Relaxed structures from a DFT study of Mg on Al's site at the threading edge (a-type) dislocation in AlN (P63mc)

They can include metastable forms and reference structures, such as a clean host or a free molecule. Learned potentials proposed many of the starting structures, and made any amorphous part.

The defect in the dipole's cell (Al339MgN340, net moment 1 μB), relaxed in r2SCAN:
680
Lattice="26.4386 0 -0.0002 1.6211 26.9622 -0.0001 0 0 9.9566" pbc="T T T"
Al 23.314 19.072 0.025
N 8.962 9.054 1.822
N 22.141 16.208 1.844
N 20.757 18.955 1.822
N 18.944 0.171 1.902
N 22.219 0.165 1.896
N 15.648 0.309 1.9
N 25.544 0.301 1.896
N 2.426 0.466 1.895
N 12.323 0.52 1.899
N 5.739 0.618 1.897
N 9.026 0.654 1.899
N 20.589 2.813 1.894
N 23.834 2.847 1.895
N 17.348 2.873 1.897
N 0.682 2.974 1.895
N 14.062 3.029 1.899
N 3.999 3.141 1.897
N 7.358 3.323 1.901
N 10.711 3.262 1.9
N 19.02 5.497 1.892
N 22.201 5.48 1.891
N 25.396 5.546 1.893
N 15.821 5.6 1.897
N 2.191 5.69 1.898
N 12.553 5.803 1.904
N 5.491 5.911 1.907
N 8.983 6.242 1.929
N 17.607 8.247 1.883
N 20.656 8.172 1.883
N 23.722 8.197 1.884
N 26.771 8.316 1.885
N 14.612 8.419 1.881
N 3.321 8.518 1.88
N 11.727 8.692 1.86
N 6.181 8.8 1.854
N 19.188 10.915 1.875
N 22.174 10.879 1.876
N 25.155 10.977 1.878
N 16.243 11.087 1.878
N 1.652 11.187 1.88
N 13.341 11.331 1.873
N 4.56 11.418 1.871
N 7.466 11.633 1.857
N 10.459 11.599 1.859
N 20.682 13.571 1.865
N 23.635 13.621 1.87
N 17.763 13.748 1.873
N 26.535 13.868 1.881
N 14.864 13.997 1.877
N 3.021 14.071 1.877
N 11.947 14.217 1.871
N 5.96 14.255 1.871
N 8.959 14.306 1.869
N 19.259 16.376 1.861
N 24.98 16.553 1.884
N 1.481 16.732 1.881
N 16.385 16.666 1.877
N 4.439 16.901 1.877
N 13.453 16.867 1.877
N 7.446 16.986 1.876
N 10.465 16.976 1.876
N 17.99 19.319 1.874
N 23.332 19.265 1.894
N 26.292 19.375 1.884
N 2.845 19.535 1.88
N 15.048 19.515 1.879
N 5.896 19.641 1.881
N 12.029 19.632 1.881
N 8.968 19.675 1.881
N 20.307 21.783 1.899
N 24.382 21.986 1.866
N 16.983 22.063 1.892
N 27.493 22.103 1.89
N 4.237 22.242 1.888
N 13.764 22.233 1.891
N 7.412 22.32 1.888
N 10.583 22.319 1.889
N 22.209 24.415 1.918
N 18.86 24.541 1.904
N 25.592 24.586 1.898
N 2.483 24.77 1.892
N 15.524 24.769 1.897
N 5.761 24.909 1.893
N 12.249 24.924 1.895
N 9.008 24.971 1.894
Al 18.958 1.983 2.475
Al 22.214 1.976 2.472
Al 15.679 2.116 2.475
Al 25.503 2.096 2.474
Al 2.373 2.256 2.475
Al 12.354 2.326 2.476
Al 5.705 2.422 2.475
Al 9.025 2.47 2.475
Al 20.606 4.612 2.476
Al 23.811 4.646 2.477
Al 17.4 4.672 2.478
Al 0.605 4.764 2.478
Al 14.153 4.823 2.48
Al 3.883 4.928 2.48
Al 10.83 5.045 2.508
Al 7.262 5.122 2.493
Al 19.106 7.292 2.48
Al 22.194 7.275 2.48
Al 25.284 7.341 2.481
Al 16.045 7.394 2.483
Al 1.905 7.479 2.484
Al 13.046 7.577 2.485
Al 4.886 7.67 2.485
Al 10.191 7.885 2.486
Al 7.678 7.965 2.498
Al 17.665 10.039 2.48
Al 20.67 9.96 2.479
Al 23.691 9.986 2.48
Al 26.686 10.112 2.481
Al 14.712 10.218 2.478
Al 3.188 10.315 2.479
Al 11.809 10.477 2.473
Al 6.085 10.566 2.476
Al 8.953 10.753 2.473
Al 19.178 12.693 2.477
Al 22.171 12.654 2.478
Al 25.149 12.761 2.48
Al 16.243 12.881 2.476
Al 1.625 12.987 2.478
Al 13.338 13.123 2.475
Al 4.545 13.2 2.477
Al 7.47 13.381 2.478
Al 10.432 13.352 2.477
Al 20.658 15.327 2.474
Al 23.646 15.385 2.48
Al 17.744 15.53 2.475
Al 26.515 15.67 2.479
Al 14.857 15.792 2.476
Al 3.009 15.86 2.478
Al 5.963 16.028 2.478
Al 11.93 15.993 2.478
Al 8.952 16.076 2.478
Al 22.129 17.923 2.464
Al 19.282 18.14 2.467
Al 24.876 18.368 2.482
Al 1.396 18.522 2.477
Al 16.454 18.463 2.476
Al 4.397 18.685 2.475
Al 13.505 18.654 2.477
Al 7.439 18.767 2.476
Al 10.487 18.757 2.476
Al 21.624 20.472 2.47
Al 18.509 21.058 2.461
Al 25.967 21.138 2.451
Al 2.686 21.317 2.464
Al 15.312 21.289 2.468
Al 5.842 21.425 2.472
Al 12.145 21.415 2.472
Al 8.993 21.46 2.473
Al 20.497 23.604 2.469
Al 23.949 23.697 2.482
Al 17.131 23.85 2.47
Al 27.313 23.88 2.459
Al 4.154 24.027 2.469
Al 13.847 24.023 2.472
Al 7.395 24.109 2.472
Al 10.615 24.11 2.473
Al 22.2 26.26 2.471
Al 18.894 26.359 2.472
Al 25.533 26.392 2.461
Al 2.423 26.555 2.471
Al 15.566 26.569 2.473
Al 5.731 26.702 2.472
Al 12.27 26.725 2.473
Al 9.008 26.771 2.473
N 10.227 7.808 4.344
N 7.652 7.86 4.345
N 8.949 10.723 4.33
N 20.648 15.3 4.348
N 22.131 17.865 4.319
N 19.293 18.126 4.339
N 18.958 2.002 4.387
N 22.215 2 4.384
N 15.675 2.139 4.388
N 25.505 2.13 4.381
N 2.374 2.286 4.385
N 5.707 2.448 4.39
N 12.347 2.353 4.391
N 9.023 2.492 4.391
N 20.607 4.626 4.38
N 17.403 4.685 4.382
N 23.81 4.663 4.38
N 0.601 4.785 4.381
N 14.155 4.842 4.387
N 3.876 4.949 4.387
N 7.264 5.145 4.394
N 10.801 5.086 4.392
N 19.11 7.291 4.372
N 22.194 7.277 4.373
N 25.279 7.341 4.372
N 16.057 7.385 4.371
N 1.889 7.47 4.37
N 4.851 7.642 4.364
N 13.074 7.553 4.365
N 17.659 10.024 4.367
N 20.668 9.952 4.367
N 23.694 9.978 4.368
N 26.691 10.096 4.368
N 14.705 10.197 4.367
N 3.191 10.294 4.367
N 11.804 10.45 4.357
N 6.087 10.535 4.354
N 22.172 12.64 4.362
N 19.165 12.675 4.361
N 25.163 12.74 4.365
N 16.226 12.86 4.365
N 1.637 12.965 4.369
N 13.322 13.101 4.364
N 4.556 13.18 4.363
N 10.421 13.331 4.354
N 7.474 13.361 4.353
N 23.661 15.355 4.355
N 17.732 15.512 4.36
N 26.524 15.645 4.369
N 3.016 15.845 4.368
N 14.845 15.771 4.366
N 5.969 16.014 4.364
N 11.921 15.977 4.363
N 8.951 16.064 4.362
N 24.874 18.326 4.368
N 16.462 18.443 4.367
N 1.386 18.516 4.372
N 13.507 18.643 4.37
N 4.396 18.679 4.371
N 7.44 18.763 4.37
N 10.488 18.752 4.37
N 21.712 20.556 4.383
N 18.54 21.065 4.393
N 25.924 21.153 4.385
N 2.675 21.322 4.375
N 15.326 21.293 4.384
N 5.84 21.433 4.378
N 12.151 21.421 4.38
N 8.995 21.467 4.378
N 20.498 23.619 4.396
N 23.961 23.714 4.403
N 17.133 23.87 4.388
N 27.31 23.91 4.379
N 4.154 24.048 4.382
N 13.849 24.041 4.385
N 7.396 24.127 4.382
N 10.616 24.125 4.382
N 22.205 26.277 4.391
N 18.891 26.382 4.39
N 25.537 26.438 4.374
N 2.424 26.589 4.383
N 15.562 26.595 4.388
N 5.733 26.728 4.385
N 12.267 26.748 4.387
N 9.009 26.793 4.386
Al 12.56 5.811 4.942
Al 5.472 5.918 4.938
Al 8.965 6.3 4.865
Al 8.958 8.995 4.943
Al 18.945 0.195 4.962
Al 22.223 0.199 4.963
Al 15.644 0.336 4.962
Al 25.551 0.344 4.962
Al 2.427 0.496 4.963
Al 12.319 0.545 4.961
Al 5.738 0.64 4.961
Al 9.024 0.674 4.96
Al 20.59 2.833 4.963
Al 17.348 2.893 4.962
Al 23.836 2.873 4.961
Al 0.682 3.002 4.961
Al 14.059 3.053 4.959
Al 3.996 3.167 4.959
Al 7.356 3.344 4.954
Al 10.707 3.292 4.953
Al 19.025 5.507 4.962
Al 22.202 5.492 4.962
Al 15.829 5.608 4.958
Al 25.392 5.559 4.96
Al 2.179 5.702 4.956
Al 17.608 8.24 4.966
Al 20.656 8.17 4.966
Al 23.721 8.194 4.966
Al 26.768 8.309 4.966
Al 14.616 8.403 4.966
Al 3.312 8.501 4.965
Al 11.723 8.66 4.956
Al 6.185 8.76 4.957
Al 19.18 10.901 4.968
Al 22.175 10.867 4.969
Al 25.163 10.962 4.969
Al 16.231 11.069 4.966
Al 1.661 11.167 4.966
Al 13.327 11.307 4.963
Al 4.57 11.394 4.965
Al 7.473 11.604 4.962
Al 10.443 11.569 4.962
Al 20.674 13.55 4.969
Al 23.646 13.598 4.971
Al 17.748 13.729 4.966
Al 26.55 13.844 4.967
Al 14.845 13.973 4.965
Al 3.035 14.052 4.967
Al 5.97 14.236 4.966
Al 11.93 14.195 4.965
Al 8.955 14.29 4.964
Al 22.14 16.172 4.965
Al 19.256 16.359 4.964
Al 24.991 16.512 4.97
Al 16.374 16.642 4.965
Al 1.487 16.719 4.971
Al 13.443 16.849 4.968
Al 4.445 16.888 4.969
Al 7.447 16.977 4.967
Al 10.46 16.964 4.967
Al 20.8 18.939 4.964
Al 23.303 19.099 4.999
Al 18.017 19.294 4.97
Al 26.267 19.365 4.984
Al 2.837 19.529 4.973
Al 15.061 19.5 4.971
Al 5.893 19.639 4.968
Al 12.034 19.626 4.969
Al 8.969 19.673 4.968
Al 20.316 21.797 4.97
Al 16.992 22.074 4.967
Al 27.495 22.125 4.971
Al 13.769 22.243 4.966
Al 4.23 22.254 4.966
Al 7.41 22.33 4.966
Al 10.584 22.328 4.965
Al 22.202 24.451 4.971
Al 18.855 24.57 4.965
Al 25.63 24.67 4.97
Al 2.486 24.8 4.966
Al 15.522 24.792 4.964
Al 5.761 24.929 4.964
Al 12.247 24.942 4.963
Al 9.007 24.988 4.963
Al 24.46 22.078 5.126
N 11.727 8.692 6.838
N 6.181 8.801 6.833
N 8.962 9.054 6.8
N 4.56 11.418 6.85
N 7.467 11.633 6.836
N 10.459 11.599 6.837
N 20.68 13.568 6.843
N 23.635 13.618 6.848
N 11.947 14.217 6.85
N 5.96 14.255 6.849
N 8.959 14.306 6.847
N 22.137 16.196 6.821
N 19.261 16.379 6.84
N 20.763 18.973 6.823
N 26.286 19.376 6.85
N 18.945 0.174 6.876
N 22.223 0.17 6.879
N 15.649 0.309 6.878
N 25.55 0.315 6.872
N 2.427 0.468 6.873
N 12.324 0.52 6.877
N 5.739 0.618 6.875
N 9.026 0.654 6.878
N 20.589 2.815 6.873
N 17.347 2.874 6.874
N 23.835 2.85 6.873
N 0.684 2.978 6.873
N 14.062 3.029 6.877
N 4 3.142 6.875
N 7.358 3.323 6.879
N 10.711 3.262 6.878
N 19.02 5.497 6.871
N 22.201 5.481 6.87
N 25.396 5.547 6.871
N 15.82 5.6 6.875
N 2.192 5.691 6.876
N 12.553 5.803 6.882
N 5.492 5.911 6.885
N 8.983 6.242 6.908
N 17.606 8.247 6.862
N 20.655 8.172 6.862
N 23.722 8.197 6.862
N 26.771 8.317 6.863
N 14.611 8.419 6.859
N 3.321 8.518 6.858
N 19.187 10.914 6.854
N 22.174 10.878 6.854
N 25.155 10.976 6.856
N 16.243 11.088 6.856
N 1.652 11.186 6.858
N 13.342 11.331 6.852
N 17.763 13.749 6.852
N 26.536 13.866 6.859
N 14.863 13.997 6.855
N 3.021 14.072 6.855
N 24.984 16.545 6.861
N 1.481 16.735 6.857
N 16.384 16.666 6.856
N 4.439 16.902 6.856
N 13.453 16.868 6.855
N 7.446 16.987 6.854
N 10.464 16.976 6.854
N 23.327 19.206 6.86
N 17.991 19.319 6.851
N 2.842 19.537 6.86
N 15.049 19.514 6.857
N 5.895 19.641 6.859
N 12.03 19.632 6.859
N 8.968 19.675 6.86
N 20.325 21.783 6.889
N 24.321 21.97 6.92
N 16.99 22.06 6.875
N 27.495 22.109 6.858
N 4.235 22.242 6.865
N 13.766 22.233 6.87
N 7.411 22.32 6.866
N 10.583 22.319 6.867
N 22.203 24.428 6.877
N 18.861 24.541 6.883
N 25.623 24.632 6.865
N 2.486 24.774 6.871
N 15.525 24.768 6.876
N 5.761 24.909 6.871
N 12.249 24.923 6.874
N 9.008 24.971 6.872
Al 22.126 17.91 7.437
Al 19.287 18.147 7.447
Al 21.738 20.491 7.41
Al 18.53 21.056 7.437
Al 15.317 21.288 7.447
Al 20.507 23.606 7.447
Al 17.134 23.849 7.449
Al 27.313 23.885 7.45
Al 4.155 24.027 7.45
Al 18.896 26.36 7.45
Al 18.958 1.984 7.453
Al 22.214 1.98 7.454
Al 15.679 2.116 7.453
Al 25.506 2.103 7.455
Al 2.374 2.257 7.454
Al 12.354 2.326 7.454
Al 5.705 2.422 7.453
Al 9.025 2.469 7.454
Al 20.606 4.613 7.455
Al 23.811 4.648 7.456
Al 17.399 4.672 7.456
Al 0.607 4.766 7.457
Al 14.153 4.824 7.458
Al 3.884 4.928 7.459
Al 10.83 5.045 7.486
Al 7.263 5.122 7.471
Al 19.105 7.293 7.459
Al 22.194 7.276 7.458
Al 25.284 7.342 7.46
Al 16.045 7.394 7.461
Al 1.906 7.48 7.462
Al 13.046 7.577 7.463
Al 4.886 7.671 7.463
Al 10.191 7.885 7.464
Al 7.678 7.965 7.476
Al 17.665 10.038 7.458
Al 20.67 9.96 7.458
Al 23.692 9.986 7.458
Al 26.686 10.112 7.459
Al 14.712 10.218 7.457
Al 3.188 10.315 7.457
Al 11.809 10.477 7.452
Al 6.085 10.566 7.454
Al 8.953 10.753 7.451
Al 19.177 12.691 7.455
Al 22.17 12.653 7.456
Al 25.15 12.76 7.458
Al 16.243 12.881 7.455
Al 1.625 12.986 7.456
Al 13.338 13.123 7.453
Al 4.545 13.201 7.455
Al 7.47 13.381 7.456
Al 10.432 13.352 7.456
Al 20.656 15.322 7.453
Al 23.647 15.382 7.457
Al 17.745 15.532 7.453
Al 26.517 15.667 7.457
Al 14.857 15.793 7.454
Al 3.008 15.862 7.456
Al 5.963 16.028 7.457
Al 11.931 15.993 7.456
Al 8.952 16.076 7.456
Al 24.872 18.361 7.456
Al 1.39 18.526 7.459
Al 16.457 18.464 7.455
Al 4.395 18.686 7.455
Al 13.505 18.654 7.455
Al 7.438 18.767 7.454
Al 10.487 18.757 7.454
Al 25.954 21.144 7.465
Al 2.681 21.32 7.453
Al 5.841 21.426 7.451
Al 12.146 21.415 7.45
Al 8.993 21.46 7.451
Al 23.971 23.721 7.458
Al 13.848 24.023 7.45
Al 7.395 24.109 7.451
Al 10.615 24.11 7.451
Al 22.2 26.262 7.453
Al 25.545 26.406 7.46
Al 2.424 26.559 7.451
Al 15.567 26.569 7.451
Al 5.731 26.702 7.451
Al 12.27 26.725 7.451
Al 9.008 26.771 7.451
N 16.056 7.386 9.349
N 1.889 7.47 9.348
N 4.851 7.642 9.342
N 13.074 7.553 9.343
N 10.227 7.808 9.322
N 7.652 7.86 9.323
N 17.658 10.024 9.345
N 20.668 9.952 9.346
N 23.694 9.977 9.346
N 26.692 10.095 9.347
N 14.705 10.198 9.345
N 3.192 10.293 9.345
N 11.804 10.45 9.336
N 6.087 10.534 9.332
N 8.949 10.723 9.309
N 22.172 12.639 9.34
N 19.165 12.675 9.339
N 25.164 12.739 9.343
N 16.227 12.861 9.343
N 1.638 12.962 9.347
N 13.322 13.101 9.342
N 4.557 13.178 9.341
N 10.421 13.331 9.332
N 7.475 13.361 9.331
N 20.648 15.299 9.327
N 23.662 15.352 9.334
N 17.734 15.515 9.338
N 26.528 15.639 9.348
N 3.021 15.839 9.346
N 14.846 15.771 9.345
N 5.97 16.014 9.342
N 11.922 15.977 9.342
N 8.951 16.064 9.34
N 22.133 17.861 9.299
N 19.299 18.13 9.317
N 16.466 18.444 9.346
N 13.509 18.643 9.349
N 4.4 18.677 9.349
N 7.441 18.763 9.348
N 10.489 18.752 9.348
N 26.012 21.091 9.332
N 23.919 23.857 9.334
N 18.952 2.011 9.365
N 22.216 2.003 9.364
N 15.674 2.141 9.366
N 25.507 2.128 9.363
N 2.374 2.285 9.363
N 5.707 2.448 9.368
N 12.346 2.353 9.369
N 9.023 2.492 9.369
N 20.607 4.627 9.359
N 17.401 4.688 9.361
N 23.811 4.663 9.359
N 0.602 4.784 9.36
N 14.154 4.843 9.365
N 3.876 4.948 9.365
N 7.264 5.145 9.373
N 10.8 5.087 9.37
N 19.11 7.292 9.351
N 22.194 7.277 9.351
N 25.279 7.341 9.351
N 24.883 18.313 9.352
N 1.4 18.496 9.352
N 21.801 20.583 9.361
N 18.558 21.063 9.371
N 2.686 21.325 9.361
N 15.33 21.292 9.363
N 5.843 21.434 9.356
N 12.153 21.421 9.358
N 8.997 21.467 9.356
N 20.503 23.631 9.378
N 17.135 23.87 9.367
N 27.3 23.905 9.365
N 4.153 24.049 9.361
N 13.85 24.04 9.363
N 7.397 24.127 9.36
N 10.616 24.125 9.361
N 22.181 26.312 9.373
N 18.887 26.387 9.368
N 25.546 26.437 9.371
N 2.425 26.586 9.362
N 15.561 26.595 9.366
N 5.734 26.728 9.363
N 12.267 26.747 9.365
N 9.009 26.793 9.364
Al 8.965 6.3 9.844
Mg 24.129 21.89 9.76
Al 18.937 0.207 9.941
Al 22.223 0.195 9.933
Al 15.642 0.338 9.94
Al 25.548 0.336 9.94
Al 2.426 0.494 9.94
Al 12.319 0.545 9.939
Al 5.738 0.64 9.939
Al 9.024 0.674 9.938
Al 20.59 2.833 9.94
Al 17.345 2.897 9.94
Al 23.837 2.871 9.939
Al 0.682 3.001 9.94
Al 14.059 3.053 9.938
Al 3.996 3.166 9.938
Al 7.356 3.344 9.932
Al 10.707 3.292 9.931
Al 19.024 5.507 9.94
Al 22.202 5.491 9.94
Al 15.828 5.61 9.936
Al 25.392 5.558 9.939
Al 2.179 5.701 9.934
Al 12.559 5.811 9.92
Al 5.471 5.918 9.916
Al 17.608 8.24 9.945
Al 20.656 8.17 9.944
Al 23.721 8.194 9.944
Al 26.768 8.309 9.944
Al 14.616 8.404 9.944
Al 3.313 8.501 9.944
Al 11.723 8.66 9.935
Al 6.186 8.759 9.935
Al 8.958 8.995 9.921
Al 19.18 10.901 9.947
Al 22.175 10.867 9.947
Al 25.163 10.961 9.947
Al 16.231 11.069 9.944
Al 1.662 11.165 9.945
Al 13.327 11.307 9.942
Al 4.571 11.393 9.943
Al 7.474 11.604 9.941
Al 10.444 11.569 9.94
Al 20.674 13.55 9.947
Al 23.646 13.596 9.949
Al 17.749 13.73 9.944
Al 26.551 13.84 9.945
Al 3.036 14.049 9.946
Al 14.846 13.973 9.943
Al 5.971 14.236 9.944
Al 11.93 14.195 9.943
Al 8.955 14.29 9.942
Al 22.14 16.168 9.944
Al 19.259 16.362 9.942
Al 24.996 16.506 9.946
Al 16.375 16.643 9.944
Al 1.492 16.711 9.949
Al 13.444 16.849 9.946
Al 4.446 16.887 9.947
Al 7.448 16.977 9.945
Al 10.461 16.965 9.945
Al 20.812 18.954 9.917
Al 18.022 19.294 9.948
Al 26.285 19.367 9.949
Al 2.838 19.53 9.945
Al 15.064 19.5 9.949
Al 5.895 19.639 9.946
Al 12.035 19.626 9.947
Al 8.97 19.673 9.946
Al 20.335 21.807 9.931
Al 16.998 22.073 9.941
Al 27.461 22.103 9.936
Al 13.771 22.243 9.944
Al 4.231 22.254 9.944
Al 7.411 22.33 9.944
Al 10.586 22.328 9.944
Al 22.223 24.483 9.934
Al 18.858 24.573 9.94
Al 25.57 24.623 9.93
Al 2.474 24.792 9.939
Al 15.523 24.791 9.942
Al 5.759 24.929 9.942
Al 12.248 24.942 9.942
Al 9.007 24.988 9.941
